Relaxed surfaces of ZrP2 (Pnma)

Miller indices refer to the conventional cell with roughly a = 6.5 Å, b = 3.5 Å, c = 8.8 Å. A slab's termination, or an adsorbate's site, needn't be the most stable one. Unless it was free, the lattice is the bulk crystal's, which may come from another functional.

A (210) slab with P8 beyond the crystal's formula (40 P and 16 Zr atoms), relaxed in r2SCAN:
56
Lattice="8.7942 0 0 0 9.602 0 0 0 24.8403" pbc="T T F"
P 2.934 1.984 7.681
P 1.463 6.785 7.681
P 8.145 2.238 7.791
P 7.462 4.331 7.791
P 5.046 7.039 7.791
P 5.729 9.132 7.791
P 3.928 3.892 8.015
P 0.469 8.693 8.015
Zr 1.299 4.025 8.102
Zr 3.098 8.826 8.102
Zr 7.442 0.263 9.727
Zr 5.749 5.064 9.727
P 0.265 2.407 9.892
P 4.133 7.208 9.892
P 3.045 4.506 10.044
P 8.365 4.62 9.965
P 1.352 9.307 10.044
P 4.826 9.422 9.965
P 5.691 2.322 10.181
P 7.5 7.123 10.181
Zr 2.956 1.83 10.404
Zr 1.441 6.631 10.404
Zr 7.478 2.982 12.041
Zr 5.713 7.783 12.041
P 7.482 0.246 12.36
P 4.82 2.354 12.368
P 5.709 5.047 12.36
P 8.371 7.155 12.368
P 3.974 0.236 12.472
P 1.312 2.343 12.48
P 0.423 5.037 12.472
P 3.085 7.144 12.48
Zr 3.081 4.409 12.8
Zr 1.316 9.21 12.8
Zr 5.838 0.76 14.436
Zr 7.354 5.561 14.436
P 3.103 0.268 14.66
P 1.294 5.069 14.66
P 7.442 2.885 14.796
P 5.75 7.686 14.796
P 8.53 0.183 14.948
P 3.968 2.77 14.876
P 4.662 4.984 14.948
P 0.429 7.571 14.876
Zr 1.352 2.327 15.113
Zr 3.045 7.128 15.113
Zr 5.696 3.366 16.739
Zr 7.495 8.167 16.739
P 8.325 3.499 16.825
P 4.866 8.3 16.825
P 0.649 0.352 17.05
P 3.065 3.06 17.05
P 3.748 5.153 17.05
P 1.332 7.861 17.05
P 5.86 0.606 17.159
P 7.331 5.407 17.159

A (210) slab with P6 beyond the crystal's formula (42 P and 18 Zr atoms), relaxed in r2SCAN:
60
Lattice="8.7942 0 0 0 9.602 0 0 0 29.5208" pbc="T T F"
P 4.328 0.751 8.594
P 4.244 4.558 9.724
P 5.907 9.401 9.748
Zr 5.995 2.526 9.801
P 4.864 6.651 10.049
P 8.643 1.848 10.058
P 3.286 1.93 10.137
P 7.692 4.609 10.121
P 1.795 6.538 10.059
P 0.43 9.332 10.237
Zr 1.671 3.985 10.433
Zr 3.107 8.724 10.415
Zr 7.402 0.319 12.038
Zr 5.857 5.118 12.008
P 8.503 4.489 12.17
P 0.429 2.33 12.284
P 4.122 7.101 12.262
P 1.372 9.272 12.334
P 5.753 2.43 12.362
P 4.815 9.322 12.405
P 3.205 4.483 12.495
P 7.602 7.186 12.507
Zr 1.507 6.538 12.727
Zr 3.086 1.777 12.783
Zr 7.44 2.971 14.361
Zr 5.783 7.736 14.391
P 8.416 7.156 14.63
P 4.021 0.155 14.688
P 7.48 0.286 14.744
P 5.7 5.014 14.702
P 1.314 2.304 14.777
P 4.773 2.435 14.833
P 3.094 7.178 14.818
P 0.379 5.036 14.89
Zr 3.012 4.456 15.13
Zr 1.355 9.221 15.16
Zr 5.708 0.813 16.737
Zr 7.287 5.654 16.794
P 1.192 5.006 17.014
P 5.589 7.709 17.025
P 3.979 2.87 17.116
P 3.041 0.16 17.159
P 8.365 0.26 17.236
P 7.422 2.92 17.187
P 4.673 5.091 17.259
P 0.292 7.702 17.351
Zr 1.392 2.271 17.483
Zr 2.937 7.074 17.512
Zr 5.687 3.468 19.106
Zr 7.124 8.207 19.088
P 8.364 2.86 19.284
P 5.508 0.66 19.384
P 1.102 7.583 19.399
P 0.151 0.742 19.463
P 3.93 5.541 19.472
P 6.999 5.654 19.461
Zr 2.799 0.064 19.72
P 2.887 2.791 19.773
P 4.55 7.634 19.797
P 4.466 1.839 20.927

A (210) slab with P4 beyond the crystal's formula (76 P and 36 Zr atoms), relaxed in r2SCAN:
112
Lattice="9.602 0 0 0 17.5883 0 0 0 25.4677" pbc="T T F"
P 7.13 4.615 7.711
Zr 5.029 3.014 7.81
P 2.31 17.32 7.771
P 4.366 0.367 7.909
Zr 0.245 1.356 7.852
P 2.338 3.042 7.949
P 9.218 3.991 7.921
P 7.139 1.309 8.017
P 4.42 5.618 8.033
P 4.244 14.701 8.001
P 9.148 16.321 7.99
P 9.13 7.267 8.056
P 9.253 12.757 8.136
P 2.502 8.471 8.239
P 4.563 9.176 8.178
P 7.187 13.431 8.24
Zr 6.43 16.112 8.348
Zr 1.71 5.776 8.399
Zr 1.697 14.775 8.421
Zr 6.593 7.14 8.47
Zr 2.861 1.378 9.987
Zr 7.666 3.032 9.989
P 7.054 0.401 10.102
Zr 2.932 10.204 10.123
Zr 7.717 11.751 10.135
P 0.135 4.699 10.245
P 2.287 12.797 10.159
P 0.16 13.498 10.242
P 4.901 17.26 10.189
P 4.987 3.063 10.339
P 2.326 3.981 10.293
P 2.331 7.453 10.321
P 4.981 8.431 10.312
P 7.131 9.129 10.349
P 7.054 14.49 10.289
P 0.17 1.295 10.386
P 2.212 16.311 10.426
P 7.093 5.648 10.498
P 0.231 10.063 10.507
P 4.981 11.932 10.508
Zr 4.297 14.619 10.646
Zr 4.399 5.729 10.727
Zr 9.199 7.339 10.667
Zr 9.118 16.227 10.685
Zr 5.524 1.375 12.319
Zr 0.718 2.999 12.34
Zr 5.539 10.153 12.434
Zr 0.785 11.88 12.404
P 2.773 4.758 12.644
P 7.613 8.439 12.632
P 0.173 9.196 12.623
P 4.945 12.792 12.616
P 2.856 1.324 12.697
P 7.583 3.107 12.705
P 0.085 14.52 12.703
P 4.932 16.266 12.701
P 0.157 0.355 12.835
P 4.997 4.036 12.824
P 0.187 5.687 12.763
P 4.914 7.47 12.77
P 2.838 10.117 12.766
P 7.685 11.863 12.765
P 7.597 17.186 12.845
P 2.825 13.59 12.851
Zr 2.231 16.229 13.033
Zr 7.051 5.795 13.128
Zr 2.246 7.419 13.148
Zr 6.985 14.502 13.064
Zr 3.37 3.066 14.741
Zr 8.173 1.455 14.8
Zr 8.254 10.155 14.783
Zr 3.472 11.763 14.822
P 0.677 3.146 14.969
P 5.558 10.071 15.042
P 2.789 14.45 14.96
P 7.539 16.319 14.961
P 5.439 1.341 15.147
P 2.783 5.731 15.128
P 7.6 7.5 15.082
P 0.638 17.253 15.119
P 2.789 0.363 15.155
P 7.635 4.095 15.223
P 5.444 4.813 15.175
P 0.716 11.892 15.179
P 7.61 12.885 15.226
P 2.868 9.122 15.279
P 5.483 13.586 15.308
Zr 0.053 14.631 15.332
Zr 4.837 16.178 15.344
P 0.716 8.393 15.366
Zr 0.104 5.762 15.479
Zr 4.909 7.416 15.481
Zr 1.177 1.655 16.998
Zr 6.072 11.608 17.047
Zr 6.06 3.018 17.069
Zr 1.34 10.27 17.12
P 5.267 0.323 17.229
P 0.583 12.951 17.227
P 8.119 13.626 17.332
P 3.206 17.207 17.289
P 8.242 1.527 17.412
P 3.35 3.176 17.434
P 8.154 4.803 17.547
P 5.432 5.752 17.518
P 0.631 7.485 17.45
P 8.223 10.061 17.477
P 3.526 11.681 17.467
Zr 7.524 7.438 17.616
P 3.404 8.427 17.559
Zr 2.741 5.781 17.658
P 5.46 9.063 17.696
P 0.64 4.18 17.756

A (212) slab (40 P and 20 Zr atoms), relaxed in r2SCAN:
60
Lattice="9.602 0 0 -4.4222 10.0122 0 0 0 26.1529" pbc="T T F"
P 5.624 4.054 7.606
Zr -1.453 3.992 8.116
P 0.79 5.449 8.23
Zr 3.5 5.161 8.642
P -1.988 6.592 8.554
P 7.687 1.252 8.751
P 0.146 1.9 8.966
P 5.546 7.032 9.031
Zr 0.123 7.843 9.437
P 2.936 2.845 9.579
P 2.816 7.777 9.619
Zr 5.575 2.761 9.871
Zr 4.889 9.468 10.076
P -1.933 4.376 10.543
P -1.964 9.36 10.481
P 5.075 0.209 10.619
Zr 0.854 4.163 10.618
P 5.06 5.29 10.77
P 7.203 0.856 11.052
P 2.857 5.998 11.08
Zr -2.537 6.915 11.342
P 0.295 1.707 11.582
P 0.156 6.702 11.672
Zr 3.021 1.656 11.932
Zr 2.222 8.403 12.158
P 5.076 3.308 12.469
P 4.927 8.295 12.454
Zr 7.775 2.985 12.771
P -1.988 9.145 12.782
P 2.364 4.142 12.904
P 0.226 4.726 13.249
Zr 4.417 5.883 13.382
P 0.156 9.736 13.371
P 7.265 0.573 13.699
P 7.116 5.561 13.684
Zr 0.368 0.465 13.995
Zr -0.431 7.212 14.221
P 2.434 2.166 14.481
P 2.295 7.162 14.571
Zr 5.127 1.953 14.811
P -0.267 2.871 15.073
P 4.989 8.012 15.101
P 7.132 3.578 15.383
Zr 1.736 4.705 15.535
P -2.485 8.659 15.534
P 4.523 4.493 15.61
P 0.132 9.521 15.671
Zr 2.881 9.413 16.077
Zr 6.617 6.107 16.282
P -0.226 1.091 16.534
P -0.346 6.024 16.574
Zr 2.466 1.025 16.716
P 6.646 1.836 17.122
P 2.444 6.968 17.187
P 4.505 7.616 17.401
Zr -0.911 3.708 17.511
P 4.577 2.276 17.599
P 1.8 3.419 17.923
Zr 4.043 4.876 18.037
P 6.568 4.814 18.547

A (013) slab (40 P and 20 Zr atoms), relaxed in r2SCAN:
60
Lattice="6.5163 0 0 0 13.7567 0 0 0 25.4307" pbc="T T F"
P 4.133 2.723 7.533
P 5.641 9.601 7.533
P 5.785 1.205 7.569
P 3.989 8.084 7.569
Zr 4.823 5.434 8.021
Zr 4.951 12.312 8.021
P 2.129 5.746 8.316
P 1.129 12.625 8.316
P 0.678 4.11 8.469
P 2.58 10.989 8.469
Zr 1.764 1.543 8.705
Zr 1.494 8.421 8.705
P 3.85 0.111 9.803
P 5.925 6.989 9.803
Zr 5.071 2.453 9.987
Zr 4.703 9.331 9.987
P 3.909 4.875 10.32
P 5.865 11.753 10.32
P 2.495 3.157 10.749
P 0.763 10.036 10.749
Zr 1.361 5.653 10.977
Zr 1.897 12.531 10.977
P 0.676 1.217 11.103
P 2.582 8.095 11.103
P 5.806 4.23 11.989
P 3.968 11.109 11.989
Zr 4.652 6.654 12.21
Zr 5.123 13.533 12.21
P 3.962 2.23 12.448
P 5.813 9.108 12.448
P 2.555 0.482 12.983
P 0.703 7.36 12.983
Zr 1.394 2.936 13.22
Zr 1.865 9.814 13.22
P 2.548 5.36 13.441
P 0.71 12.238 13.441
P 5.84 1.495 14.328
P 3.934 8.373 14.328
Zr 4.619 3.937 14.454
Zr 5.155 10.816 14.454
P 5.753 6.433 14.681
P 4.021 13.311 14.681
P 0.651 4.715 15.111
P 2.607 11.593 15.111
Zr 1.445 0.259 15.443
Zr 1.813 7.137 15.443
P 2.667 2.601 15.628
P 0.591 9.479 15.628
Zr 4.752 1.169 16.725
Zr 5.022 8.047 16.725
P 3.936 5.48 16.961
P 5.838 12.358 16.961
P 5.387 3.844 17.115
P 4.387 10.722 17.115
Zr 1.565 4.156 17.41
Zr 1.693 11.035 17.41
P 0.731 1.506 17.861
P 0.875 6.867 17.897
P 2.527 8.385 17.861
P 2.383 13.746 17.897

A (102) slab (48 P and 24 Zr atoms), relaxed in r2SCAN with the first 26 atoms held:
72
Lattice="7.0524 0 0 0 15.7221 0 0 0 25.9346" pbc="T T F"
P 0.882 4.969 11.145
P 4.408 4.969 11.145
P 2.645 7.084 11.447
P 6.171 7.084 11.447
P 0.882 8.638 11.66
P 4.408 8.638 11.66
P 2.645 10.754 11.962
P 6.171 10.754 11.962
P 2.645 14.483 12.26
P 6.171 14.483 12.26
P 2.645 2.311 12.695
P 6.171 2.311 12.695
Zr 0.882 12.541 12.989
Zr 4.408 12.541 12.989
Zr 2.645 5.019 13.219
Zr 6.171 5.019 13.219
Zr 0.882 0.382 13.533
Zr 4.408 0.382 13.533
Zr 2.645 8.583 13.762
Zr 6.171 8.583 13.762
P 0.882 3.09 14.057
P 4.408 3.09 14.057
P 0.882 6.641 14.491
P 4.408 6.641 14.491
P 0.882 10.37 14.79
P 4.408 10.37 14.79
P 4.408 0.234 7.557
P 2.703 1.623 7.833
P 6.112 1.623 7.833
P 4.408 3.306 7.87
P 0.882 4.136 7.877
P 2.723 5.289 8.219
P 6.093 5.289 8.219
P 2.635 9.027 8.7
P 6.18 9.027 8.7
P 2.659 12.792 8.928
P 6.156 12.792 8.928
Zr 0.882 7.057 9.372
Zr 4.408 7.138 9.388
Zr 2.723 15.452 9.702
Zr 6.093 15.452 9.702
Zr 0.882 10.619 9.883
Zr 4.408 10.619 9.872
Zr 2.658 3.254 10.078
Zr 6.158 3.254 10.078
P 0.882 13.377 10.295
P 4.408 13.371 10.339
P 0.882 1.361 10.866
P 4.408 1.367 10.935
P 2.656 12.465 15.077
P 6.16 12.465 15.077
P 0.882 14.013 15.252
P 4.408 14.039 15.304
P 2.682 0.417 15.614
P 6.134 0.417 15.614
Zr 4.408 2.23 16.477
P 2.648 7.828 16.482
P 6.167 7.828 16.482
Zr 0.882 1.997 16.756
Zr 0.882 5.773 16.933
Zr 4.408 5.754 16.918
Zr 2.663 10.511 16.874
Zr 6.152 10.511 16.874
P 2.631 3.934 17.238
P 6.185 3.934 17.238
Zr 2.562 13.955 17.321
Zr 6.254 13.955 17.321
P 0.882 8.323 17.877
P 4.408 8.324 17.883
P 0.882 12.057 18.027
P 4.408 12.143 18.1
P 0.882 15.693 18.366

A (102) slab (24 P and 12 Zr atoms), relaxed in r2SCAN:
36
Lattice="3.5262 0 0 0 15.7221 0 0 0 25.7214" pbc="T T F"
P 0.882 14.234 7.4
P 2.645 15.609 7.581
P 2.645 3.513 8.187
P 2.645 7.344 8.328
Zr 0.882 1.687 9.024
Zr 0.882 5.129 9.314
Zr 2.645 9.829 9.436
Zr 2.645 13.706 9.614
P 0.882 7.769 9.702
P 0.882 11.668 9.803
P 0.882 15.334 10.788
P 2.645 1.663 11.045
P 0.882 3.26 11.19
P 2.645 5.294 11.379
P 2.645 8.999 11.816
P 2.645 12.712 12.168
Zr 0.882 7.05 12.441
Zr 0.882 10.675 12.864
Zr 2.645 15.368 12.858
Zr 2.645 3.271 13.281
P 0.882 13.33 13.553
P 0.882 1.322 13.905
P 0.882 5.026 14.343
P 2.645 7.061 14.531
P 0.882 8.658 14.677
P 2.645 10.708 14.933
P 2.645 14.374 15.918
P 2.645 2.552 16.019
Zr 0.882 12.337 16.107
Zr 0.882 0.491 16.286
Zr 2.645 5.191 16.408
Zr 2.645 8.634 16.697
P 0.882 2.977 17.394
P 0.882 6.808 17.534
P 0.882 10.434 18.141
P 2.645 11.809 18.322

A (211) slab (40 P and 20 Zr atoms), relaxed in r2SCAN:
60
Lattice="9.4748 0 0 -2.6247 9.2363 0 0 0 26.5204" pbc="T T F"
P 1.679 4.869 7.904
P 0.142 6.419 8.053
P 4.488 0.555 8.326
P 4.862 3.526 8.301
Zr 2.493 2.249 8.481
P 4.842 5.659 8.722
Zr 2.587 7.222 8.776
Zr 6.842 1.855 8.855
P 5.031 8.527 8.919
Zr 7.151 6.902 9.24
P -0.005 1.988 9.41
P 1.253 0.158 9.532
P 7.834 4.274 9.523
P 0.328 7.088 10.191
Zr 0.997 4.485 10.515
P 3.204 2.964 10.784
P 3.455 5.765 10.819
Zr 3.775 0.32 10.95
Zr 5.637 4.248 10.986
P 3.528 8.099 11.079
Zr 8.53 0.113 11.34
P 6.231 1.609 11.285
P 6.595 6.711 11.738
P 8.168 4.358 11.92
P -0.048 2.518 12.164
P 1.552 0.16 12.523
Zr -0.323 6.796 12.835
P 1.936 5.299 12.937
P 2.121 8.089 13.06
Zr 4.412 6.622 13.23
Zr 2.438 2.615 13.29
P 4.729 1.147 13.461
P 4.914 3.938 13.583
Zr 7.173 2.44 13.685
P 5.298 9.076 13.998
P 6.898 6.719 14.356
P -1.318 4.878 14.6
P 0.255 2.526 14.783
P 0.619 7.627 15.235
Zr -1.68 9.123 15.181
P 3.322 1.138 15.441
Zr 1.213 4.989 15.534
Zr 3.075 8.916 15.57
P 3.395 3.471 15.702
P 3.646 6.273 15.737
Zr 5.853 4.752 16.005
P 6.522 2.148 16.329
P -0.984 4.963 16.998
P 5.597 9.078 16.988
P 6.855 7.249 17.111
Zr -0.301 2.335 17.28
P 1.819 0.71 17.601
Zr 4.263 2.015 17.744
Zr 0.008 7.381 17.666
P 2.008 3.577 17.798
Zr 4.357 6.987 18.039
P 1.988 5.711 18.22
P 2.362 8.681 18.195
P 6.708 2.817 18.468
P 5.171 4.367 18.617

A (101) slab (16 P and 8 Zr atoms), relaxed in r2SCAN:
24
Lattice="3.5262 0 0 0 10.9453 0 0 0 24.9636" pbc="T T F"
P 2.645 5.675 7.579
Zr 0.882 3.801 7.842
P 0.882 1.255 8.63
P 2.645 8.988 9.022
Zr 0.882 6.793 9.285
P 2.645 2.748 9.503
P 0.882 4.341 10.314
Zr 2.645 0.339 10.543
P 0.882 9.158 10.575
P 2.645 6.122 11.213
Zr 2.645 3.472 12.174
P 0.882 1.439 12.278
P 2.645 9.507 12.686
Zr 0.882 7.473 12.79
P 0.882 4.824 13.751
P 2.645 1.788 14.388
Zr 0.882 10.606 14.421
P 2.645 6.604 14.649
P 0.882 8.198 15.461
Zr 2.645 4.152 15.678
P 0.882 1.957 15.941
P 2.645 9.69 16.333
Zr 2.645 7.144 17.122
P 0.882 5.27 17.385

A (100) slab (16 P and 8 Zr atoms), relaxed in r2SCAN:
24
Lattice="3.5262 0 0 0 8.7942 0 0 0 26.7687" pbc="T T F"
P 2.626 5.522 7.493
P 0.854 1.314 7.687
Zr 0.862 7.362 8.472
Zr 2.621 3.056 8.753
P 2.631 0.483 9.275
P 2.624 5.761 9.637
P 0.86 3.192 10.73
P 0.861 8.516 10.808
Zr 0.861 5.883 11.629
Zr 2.623 1.445 11.882
P 2.623 4.07 12.685
P 2.624 7.556 12.792
P 0.861 1.249 13.98
P 0.86 4.735 14.087
Zr 0.86 7.36 14.89
Zr 2.624 2.922 15.143
P 2.624 0.289 15.964
P 2.623 5.613 16.042
P 0.861 3.044 17.135
P 0.867 8.322 17.497
Zr 0.858 5.749 18.019
Zr 2.625 1.444 18.3
P 2.617 7.491 19.085
P 0.863 3.283 19.279

A (310) slab (48 P and 24 Zr atoms), relaxed in r2SCAN:
72
Lattice="8.7942 0 0 0 12.4246 0 0 0 25.9449" pbc="T T F"
P 3.889 12.355 7.093
P 7.639 0.846 7.744
Zr 5.984 11.091 7.898
P 8.569 10.547 8.192
P 3.162 10.613 8.223
Zr 1.511 0.172 8.287
P 5.856 8.529 8.434
P 0.443 8.526 8.61
Zr 7.53 6.483 8.878
P 4.808 5.896 9.093
Zr 3.092 8.045 9.144
P 4.125 3.824 9.193
P 1.38 5.924 9.152
Zr 5.791 1.749 9.518
P 7.546 3.84 9.556
P 8.422 1.292 9.855
Zr 1.548 3.391 10.027
P 3.138 1.244 10.087
P 0.376 11.507 10.406
P 5.716 11.584 10.359
Zr 7.43 9.443 10.48
Zr 3.033 11.098 10.948
P 1.36 8.96 10.954
P 4.821 8.989 10.972
P 4.075 6.769 11.277
P 7.488 6.89 11.334
Zr 5.786 4.718 11.379
P 8.414 4.202 11.693
Zr 1.372 6.36 11.814
P 3.092 4.284 11.952
Zr 7.383 0.058 12.242
P 0.341 2.141 12.155
P 5.68 2.143 12.193
Zr 2.968 1.69 12.737
P 1.28 11.938 12.774
P 4.753 12.071 12.86
P 4.042 9.776 13.085
Zr 5.826 7.732 13.208
P 7.514 9.908 13.171
Zr 1.411 9.364 13.702
P 3.114 7.279 13.752
P 8.454 7.281 13.79
P 5.702 5.138 13.993
Zr 7.422 3.062 14.131
P 0.38 5.22 14.251
P 1.306 2.532 14.611
Zr 3.008 4.705 14.566
P 4.719 2.653 14.668
P 3.974 0.433 14.973
P 7.434 0.463 14.991
Zr 5.761 10.748 14.997
P 8.418 10.34 15.539
Zr 1.364 12.404 15.465
P 3.078 10.263 15.586
Zr 7.246 6.031 15.918
P 5.656 8.178 15.858
P 0.372 8.131 16.09
P 1.248 5.582 16.389
Zr 3.003 7.673 16.427
Zr 5.702 1.377 16.801
P 7.414 3.499 16.793
P 4.669 5.599 16.752
P 3.987 3.526 16.852
Zr 1.264 2.939 17.067
P 8.351 0.896 17.335
P 2.938 0.893 17.51
Zr 7.283 9.25 17.658
P 5.632 11.234 17.722
P 0.225 11.299 17.753
Zr 2.81 10.756 18.047
P 1.155 8.576 18.201
P 4.905 9.492 18.852

A (310) slab (72 P and 36 Zr atoms), relaxed in r2SCAN:
108
Lattice="8.7942 0 0 0 12.4246 0 0 0 31.4931" pbc="T T F"
P 3.876 12.359 7.11
P 7.605 0.813 7.723
Zr 5.965 11.069 7.869
P 8.56 10.521 8.192
P 3.147 10.62 8.247
Zr 1.5 0.184 8.296
P 0.394 8.441 8.44
P 5.8 8.503 8.439
Zr 7.488 6.437 8.816
P 4.752 5.888 9.097
Zr 3.021 8.048 9.144
P 4.06 3.815 9.225
P 1.329 5.933 9.196
Zr 5.751 1.736 9.476
P 7.501 3.802 9.467
P 8.387 1.308 9.831
P 3.101 1.246 10.124
Zr 1.481 3.405 10.089
P 5.709 11.548 10.33
Zr 7.433 9.39 10.436
P 0.374 11.449 10.354
P 4.806 8.96 10.939
P 1.346 8.975 11.02
Zr 3.021 11.086 10.975
Zr 5.785 4.686 11.346
P 4.072 6.761 11.262
P 7.5 6.823 11.305
P 8.407 4.258 11.828
Zr 1.404 6.366 11.846
P 3.1 4.263 11.995
P 5.663 2.108 12.131
Zr 7.393 0.028 12.192
P 0.344 2.118 12.187
Zr 2.957 1.682 12.799
P 1.28 11.974 12.841
P 4.76 12.025 12.848
P 4.066 9.764 13.111
P 7.524 9.852 13.095
Zr 5.819 7.706 13.181
Zr 1.439 9.386 13.709
P 3.122 7.28 13.789
P 8.458 7.283 13.772
P 5.673 5.121 14.012
Zr 7.373 3.01 14.068
P 0.344 5.099 14.066
Zr 2.961 4.695 14.64
P 1.271 2.564 14.729
P 4.744 2.618 14.689
P 7.511 0.428 14.913
P 4.048 0.375 14.969
Zr 5.819 10.724 15.006
Zr 1.42 12.409 15.548
P 3.118 10.289 15.633
P 8.445 10.324 15.567
Zr 7.375 6.02 15.945
P 0.349 8.105 15.926
P 5.676 8.14 15.861
P 4.746 5.63 16.524
Zr 2.976 7.705 16.488
P 1.283 5.577 16.58
P 4.05 3.387 16.804
P 7.523 3.441 16.764
Zr 5.833 1.31 16.853
P 8.45 0.906 17.427
Zr 1.421 2.995 17.425
P 3.122 0.884 17.482
P 0.337 11.146 17.721
P 5.672 11.149 17.704
Zr 7.356 9.043 17.784
Zr 2.975 10.723 18.312
P 1.27 8.578 18.398
P 4.728 8.665 18.382
P 4.034 6.404 18.646
Zr 5.837 4.323 18.694
P 7.514 6.455 18.652
P 8.45 3.886 19.306
Zr 1.401 5.976 19.301
P 3.131 3.897 19.362
P 5.694 1.742 19.498
Zr 7.39 12.064 19.647
P 0.387 1.747 19.665
Zr 3.009 1.319 20.147
P 1.295 11.607 20.188
P 4.722 11.668 20.231
Zr 5.773 7.343 20.518
P 7.448 9.455 20.473
P 3.988 9.47 20.554
P 8.42 6.98 21.139
Zr 1.361 9.039 21.057
P 3.085 6.881 21.163
Zr 7.313 2.6 21.404
P 5.693 4.759 21.369
P 0.407 4.697 21.663
P 1.293 2.202 22.026
Zr 3.043 4.268 22.017
P 7.465 0.072 22.298
P 4.734 2.19 22.268
Zr 5.773 10.382 22.349
P 4.042 0.116 22.396
Zr 1.306 11.992 22.677
P 2.994 9.926 23.054
P 8.4 9.988 23.054
Zr 7.294 5.82 23.197
P 5.647 7.81 23.246
P 0.234 7.908 23.301
Zr 2.83 7.36 23.624
P 1.189 5.192 23.77
P 4.918 6.07 24.383
